Relaxed structures from a DFT study of (CH3)3CNH adsorbed on Si-terminated tetragonal WSi2(112)

They can include metastable forms and reference structures, such as a clean host or a free molecule. Learned potentials proposed many of the starting structures, and made any amorphous part.

A slab (C4H10NSi60W24), relaxed in rev-vdW-DF2 with the first 48 atoms held:
99
Lattice="12.8777 0 0 -3.2607 9.6582 0 0 0 27.5" pbc="T T F"
Si 3.079 3.092 6
Si 9.518 3.092 6
Si -0.154 6.311 6
Si 6.285 6.311 6
Si 3.051 9.531 6
Si 9.49 9.531 6
Si 5.51 2.3 6.67
Si 11.949 2.3 6.67
Si 2.276 5.519 6.67
Si 8.715 5.519 6.67
Si -0.957 8.739 6.67
Si 5.482 8.739 6.67
W 1.479 1.485 7.322
W 7.918 1.485 7.322
W 4.685 4.705 7.322
W 11.124 4.705 7.322
W 1.451 7.924 7.322
W 7.89 7.924 7.322
Si 3.887 0.671 7.973
Si 10.326 0.671 7.973
Si 0.654 3.89 7.973
Si 7.093 3.89 7.973
Si 3.86 7.109 7.973
Si 10.299 7.109 7.973
Si 3.085 3.098 8.643
Si 9.524 3.098 8.643
Si -0.148 6.317 8.643
Si 6.29 6.317 8.643
Si 3.057 9.537 8.643
Si 9.496 9.537 8.643
W 5.493 2.283 9.294
W 11.932 2.283 9.294
W 2.26 5.503 9.294
W 8.699 5.503 9.294
W -0.973 8.722 9.294
W 5.465 8.722 9.294
Si 1.462 1.468 9.946
Si 7.901 1.468 9.946
Si 4.668 4.688 9.946
Si 11.107 4.688 9.946
Si 1.435 7.907 9.946
Si 7.874 7.907 9.946
Si 3.893 0.676 10.616
Si 10.332 0.676 10.616
Si 0.66 3.896 10.616
Si 7.099 3.896 10.616
Si 3.866 7.115 10.616
Si 10.304 7.115 10.616
W 3.08 3.092 11.27
W 9.512 3.095 11.264
W -0.155 6.31 11.27
W 6.282 6.31 11.263
W 3.049 9.528 11.265
W 9.495 9.526 11.262
Si 5.506 2.299 11.881
Si 11.949 2.3 11.876
Si 2.27 5.52 11.877
Si 8.709 5.521 11.877
Si -0.965 8.739 11.88
Si 5.481 8.739 11.871
Si 7.907 1.447 12.777
Si 1.46 1.456 12.771
Si 4.675 4.675 12.766
Si 11.103 4.675 12.762
Si 1.435 7.893 12.76
Si 7.868 7.901 12.796
W 3.917 0.701 13.176
W 10.352 0.693 13.165
W 0.682 3.922 13.183
W 7.123 3.92 13.181
W 3.892 7.148 13.181
W 10.327 7.138 13.176
Si 3.087 3.048 13.885
Si 9.518 3.049 13.879
Si -0.151 6.271 13.886
Si 6.292 6.29 13.86
Si 3.056 9.481 13.872
Si 9.49 9.494 13.88
Si 5.729 2.192 14.386
Si 12.068 2.248 14.368
Si 2.478 5.444 14.365
Si 8.862 5.471 14.383
Si -0.772 8.661 14.384
Si 5.662 8.688 14.528
N 5.719 8.841 16.243
H 4.846 6.208 16.421
H 3.079 8.051 16.528
H 6.265 9.655 16.528
H 6.403 6.424 17.272
C 5.324 6.641 17.313
C 5.082 8.154 17.395
C 3.574 8.447 17.428
H 3.392 9.532 17.475
H 4.897 6.14 18.195
H 3.106 7.975 18.306
H 8.846 0.136 18.74
H 6.825 8.508 18.653
C 5.743 8.707 18.662
H 5.312 8.237 19.557

A slab (C4H10NSi60W24), relaxed in rev-vdW-DF2 with the first 48 atoms held:
99
Lattice="12.8777 0 0 -3.2607 9.6582 0 0 0 27.5" pbc="T T F"
Si 3.079 3.092 6
Si 9.518 3.092 6
Si -0.154 6.311 6
Si 6.285 6.311 6
Si 3.051 9.531 6
Si 9.49 9.531 6
Si 5.51 2.3 6.67
Si 11.949 2.3 6.67
Si 2.276 5.519 6.67
Si 8.715 5.519 6.67
Si -0.957 8.739 6.67
Si 5.482 8.739 6.67
W 1.479 1.485 7.322
W 7.918 1.485 7.322
W 4.685 4.705 7.322
W 11.124 4.705 7.322
W 1.451 7.924 7.322
W 7.89 7.924 7.322
Si 3.887 0.671 7.973
Si 10.326 0.671 7.973
Si 0.654 3.89 7.973
Si 7.093 3.89 7.973
Si 3.86 7.109 7.973
Si 10.299 7.109 7.973
Si 3.085 3.098 8.643
Si 9.524 3.098 8.643
Si -0.148 6.317 8.643
Si 6.29 6.317 8.643
Si 3.057 9.537 8.643
Si 9.496 9.537 8.643
W 5.493 2.283 9.294
W 11.932 2.283 9.294
W 2.26 5.503 9.294
W 8.699 5.503 9.294
W -0.973 8.722 9.294
W 5.465 8.722 9.294
Si 1.462 1.468 9.946
Si 7.901 1.468 9.946
Si 4.668 4.688 9.946
Si 11.107 4.688 9.946
Si 1.435 7.907 9.946
Si 7.874 7.907 9.946
Si 3.893 0.676 10.616
Si 10.332 0.676 10.616
Si 0.66 3.896 10.616
Si 7.099 3.896 10.616
Si 3.866 7.115 10.616
Si 10.304 7.115 10.616
W 3.079 3.079 11.276
W 9.514 3.094 11.274
W -0.158 6.309 11.268
W 6.279 6.31 11.27
W 3.037 9.532 11.276
W 9.498 9.53 11.304
Si 5.501 2.288 11.892
Si 11.946 2.297 11.888
Si 2.27 5.526 11.891
Si 8.709 5.512 11.877
Si -0.922 8.714 11.856
Si 5.471 8.741 11.885
Si 1.448 1.495 12.747
Si 4.658 4.703 12.749
Si 11.088 4.694 12.744
Si 7.84 7.895 12.724
Si 7.883 1.48 12.765
Si 1.417 7.906 12.79
W 3.934 0.705 13.239
W 10.348 0.711 13.182
W 0.692 3.926 13.178
W 7.131 3.933 13.171
W 3.895 7.139 13.179
W 10.326 7.127 13.171
Si 3.053 3.129 13.867
Si 9.46 3.107 13.892
Si -0.203 6.322 13.888
Si 6.249 6.326 13.892
Si 9.329 9.509 13.922
Si 3.052 9.552 13.869
Si -1.301 9.083 14.268
Si 5.441 2.57 14.412
Si 11.813 2.586 14.393
Si 2.201 5.703 14.421
Si 8.632 5.727 14.381
Si 5.424 8.909 14.41
N -0.023 9.475 15.445
H 0.601 8.656 15.496
H 1.34 1.564 16.314
H 2.878 2.465 16.416
C 3.067 0.335 16.85
H 5.035 1.275 16.885
C 2.292 1.647 16.862
H -1.98 8.788 17.214
C 4.463 0.521 17.448
H 1.77 9.234 17.433
H -0.451 7.948 17.585
C -0.968 8.919 17.63
H 2.063 1.929 17.9
H 4.387 0.856 18.493
H -1.066 9.209 18.687

A slab (C4H10NSi60W24), relaxed in rev-vdW-DF2 with the first 48 atoms held:
99
Lattice="12.8777 0 0 -3.2607 9.6582 0 0 0 27.5" pbc="T T F"
Si 3.079 3.092 6
Si 9.518 3.092 6
Si -0.154 6.311 6
Si 6.285 6.311 6
Si 3.051 9.531 6
Si 9.49 9.531 6
Si 5.51 2.3 6.67
Si 11.949 2.3 6.67
Si 2.276 5.519 6.67
Si 8.715 5.519 6.67
Si -0.957 8.739 6.67
Si 5.482 8.739 6.67
W 1.479 1.485 7.322
W 7.918 1.485 7.322
W 4.685 4.705 7.322
W 11.124 4.705 7.322
W 1.451 7.924 7.322
W 7.89 7.924 7.322
Si 3.887 0.671 7.973
Si 10.326 0.671 7.973
Si 0.654 3.89 7.973
Si 7.093 3.89 7.973
Si 3.86 7.109 7.973
Si 10.299 7.109 7.973
Si 3.085 3.098 8.643
Si 9.524 3.098 8.643
Si -0.148 6.317 8.643
Si 6.29 6.317 8.643
Si 3.057 9.537 8.643
Si 9.496 9.537 8.643
W 5.493 2.283 9.294
W 11.932 2.283 9.294
W 2.26 5.503 9.294
W 8.699 5.503 9.294
W -0.973 8.722 9.294
W 5.465 8.722 9.294
Si 1.462 1.468 9.946
Si 7.901 1.468 9.946
Si 4.668 4.688 9.946
Si 11.107 4.688 9.946
Si 1.435 7.907 9.946
Si 7.874 7.907 9.946
Si 3.893 0.676 10.616
Si 10.332 0.676 10.616
Si 0.66 3.896 10.616
Si 7.099 3.896 10.616
Si 3.866 7.115 10.616
Si 10.304 7.115 10.616
W 3.079 3.091 11.269
W 9.512 3.094 11.264
W -0.155 6.31 11.269
W 6.282 6.308 11.261
W 3.049 9.528 11.265
W 9.494 9.527 11.262
Si 5.504 2.298 11.879
Si 11.949 2.301 11.876
Si 2.269 5.521 11.877
Si 8.71 5.52 11.877
Si -0.965 8.739 11.879
Si 5.484 8.737 11.873
Si 7.905 1.448 12.776
Si 1.461 1.458 12.77
Si 4.676 4.674 12.758
Si 11.102 4.678 12.767
Si 1.435 7.892 12.759
Si 7.862 7.896 12.806
W 3.917 0.702 13.176
W 10.349 0.693 13.173
W 0.684 3.924 13.182
W 7.123 3.92 13.178
W 3.896 7.149 13.183
W 10.326 7.139 13.175
Si 3.09 3.046 13.883
Si 9.517 3.062 13.874
Si -0.149 6.272 13.885
Si 6.277 6.291 13.868
Si 3.051 9.477 13.876
Si 9.494 9.499 13.872
Si 5.737 2.19 14.382
Si 12.064 2.264 14.366
Si 2.503 5.432 14.368
Si 8.823 5.507 14.384
Si -0.772 8.66 14.383
Si 5.631 8.733 14.536
N 5.423 8.576 16.241
H 9.329 1.568 16.436
H 7.987 9.503 16.437
H 4.728 7.88 16.514
C 8.952 1.105 17.36
H 7.86 1.244 17.391
H 7.82 8.005 17.386
C 7.566 9.076 17.359
C 6.043 9.268 17.394
H 9.401 1.633 18.216
H 8.043 9.575 18.216
H 5.712 7.558 18.705
C 5.472 8.632 18.666
H 4.378 8.751 18.703
H 5.897 9.11 19.559

A slab (C4H10NSi60W24), relaxed in rev-vdW-DF2 with the first 48 atoms held:
99
Lattice="12.8777 0 0 -3.2607 9.6582 0 0 0 27.5" pbc="T T F"
Si 3.079 3.092 6
Si 9.518 3.092 6
Si -0.154 6.311 6
Si 6.285 6.311 6
Si 3.051 9.531 6
Si 9.49 9.531 6
Si 5.51 2.3 6.67
Si 11.949 2.3 6.67
Si 2.276 5.519 6.67
Si 8.715 5.519 6.67
Si -0.957 8.739 6.67
Si 5.482 8.739 6.67
W 1.479 1.485 7.322
W 7.918 1.485 7.322
W 4.685 4.705 7.322
W 11.124 4.705 7.322
W 1.451 7.924 7.322
W 7.89 7.924 7.322
Si 3.887 0.671 7.973
Si 10.326 0.671 7.973
Si 0.654 3.89 7.973
Si 7.093 3.89 7.973
Si 3.86 7.109 7.973
Si 10.299 7.109 7.973
Si 3.085 3.098 8.643
Si 9.524 3.098 8.643
Si -0.148 6.317 8.643
Si 6.29 6.317 8.643
Si 3.057 9.537 8.643
Si 9.496 9.537 8.643
W 5.493 2.283 9.294
W 11.932 2.283 9.294
W 2.26 5.503 9.294
W 8.699 5.503 9.294
W -0.973 8.722 9.294
W 5.465 8.722 9.294
Si 1.462 1.468 9.946
Si 7.901 1.468 9.946
Si 4.668 4.688 9.946
Si 11.107 4.688 9.946
Si 1.435 7.907 9.946
Si 7.874 7.907 9.946
Si 3.893 0.676 10.616
Si 10.332 0.676 10.616
Si 0.66 3.896 10.616
Si 7.099 3.896 10.616
Si 3.866 7.115 10.616
Si 10.304 7.115 10.616
W 3.077 3.089 11.265
W 9.521 3.088 11.262
W -0.154 6.311 11.269
W 6.279 6.314 11.264
W 3.048 9.528 11.261
W 9.49 9.529 11.269
Si 5.513 2.297 11.872
Si 11.941 2.3 11.879
Si 2.271 5.518 11.879
Si 8.715 5.521 11.876
Si -0.964 8.74 11.877
Si 5.478 8.739 11.877
Si 1.462 1.453 12.759
Si 7.888 1.458 12.808
Si 4.671 4.669 12.775
Si 11.105 4.678 12.771
Si 1.443 7.894 12.758
Si 7.868 7.899 12.77
W 3.924 0.711 13.183
W 10.353 0.701 13.175
W 0.685 3.921 13.177
W 7.115 3.913 13.173
W 3.89 7.139 13.177
W 10.33 7.143 13.182
Si 3.078 3.041 13.874
Si 9.519 3.061 13.873
Si -0.143 6.267 13.883
Si 6.282 6.285 13.873
Si 3.042 9.514 13.87
Si 9.495 9.493 13.884
Si -0.749 2.224 14.384
Si 2.497 5.415 14.383
Si 8.827 5.487 14.365
Si -0.733 8.654 14.368
Si 5.572 8.742 14.385
Si 5.636 2.319 14.536
N 5.428 2.17 16.243
H 8.106 2.695 16.431
H 6.479 4.692 16.44
H 4.751 1.456 16.517
H 7.719 1.245 17.39
C 7.628 2.341 17.358
C 6.149 2.76 17.394
C 6.026 4.29 17.358
H 4.968 4.591 17.378
H 8.179 2.767 18.21
H 6.541 4.741 18.219
H 5.56 1.123 18.708
C 5.49 2.222 18.668
H 4.428 2.509 18.707
H 5.989 2.627 19.559

A slab (C4H10NSi60W24), relaxed in rev-vdW-DF2 with the first 48 atoms held:
99
Lattice="12.8777 0 0 -3.2607 9.6582 0 0 0 27.5" pbc="T T F"
Si 3.079 3.092 6
Si 9.518 3.092 6
Si -0.154 6.311 6
Si 6.285 6.311 6
Si 3.051 9.531 6
Si 9.49 9.531 6
Si 5.51 2.3 6.67
Si 11.949 2.3 6.67
Si 2.276 5.519 6.67
Si 8.715 5.519 6.67
Si -0.957 8.739 6.67
Si 5.482 8.739 6.67
W 1.479 1.485 7.322
W 7.918 1.485 7.322
W 4.685 4.705 7.322
W 11.124 4.705 7.322
W 1.451 7.924 7.322
W 7.89 7.924 7.322
Si 3.887 0.671 7.973
Si 10.326 0.671 7.973
Si 0.654 3.89 7.973
Si 7.093 3.89 7.973
Si 3.86 7.109 7.973
Si 10.299 7.109 7.973
Si 3.085 3.098 8.643
Si 9.524 3.098 8.643
Si -0.148 6.317 8.643
Si 6.29 6.317 8.643
Si 3.057 9.537 8.643
Si 9.496 9.537 8.643
W 5.493 2.283 9.294
W 11.932 2.283 9.294
W 2.26 5.503 9.294
W 8.699 5.503 9.294
W -0.973 8.722 9.294
W 5.465 8.722 9.294
Si 1.462 1.468 9.946
Si 7.901 1.468 9.946
Si 4.668 4.688 9.946
Si 11.107 4.688 9.946
Si 1.435 7.907 9.946
Si 7.874 7.907 9.946
Si 3.893 0.676 10.616
Si 10.332 0.676 10.616
Si 0.66 3.896 10.616
Si 7.099 3.896 10.616
Si 3.866 7.115 10.616
Si 10.304 7.115 10.616
W 3.076 3.089 11.262
W 9.517 3.09 11.269
W -0.157 6.309 11.265
W 6.288 6.308 11.262
W 3.046 9.534 11.264
W 9.491 9.53 11.269
Si 5.505 2.301 11.877
Si 11.941 2.301 11.877
Si 2.28 5.516 11.872
Si 8.707 5.52 11.879
Si -0.962 8.738 11.879
Si 5.482 8.741 11.876
Si 1.471 1.457 12.758
Si 7.895 1.46 12.77
Si 4.654 4.678 12.807
Si 11.106 4.673 12.759
Si 1.437 7.889 12.776
Si 7.871 7.897 12.771
W 3.917 0.7 13.177
W 10.357 0.704 13.182
W 0.69 3.931 13.183
W 7.12 3.92 13.175
W 3.882 7.133 13.173
W 10.328 7.141 13.177
Si 3.069 3.077 13.871
Si 9.523 3.053 13.885
Si -0.158 6.262 13.873
Si 6.285 6.28 13.874
Si 3.049 9.505 13.873
Si 9.501 9.487 13.883
Si -0.706 2.215 14.368
Si 5.601 2.302 14.385
Si 8.896 5.443 14.384
Si -0.738 8.636 14.383
Si 5.594 8.706 14.365
Si 2.395 5.546 14.535
N 2.173 5.409 16.241
H 4.861 5.854 16.447
H 3.299 7.901 16.425
H 1.501 4.689 16.514
C 2.825 7.52 17.341
H 1.776 7.853 17.349
H 4.423 4.426 17.417
C 4.366 5.524 17.374
C 2.901 5.988 17.393
H 4.924 5.94 18.227
H 3.345 7.963 18.204
H 2.245 4.386 18.72
C 2.211 5.485 18.666
H 1.159 5.808 18.689
H 2.712 5.885 19.558
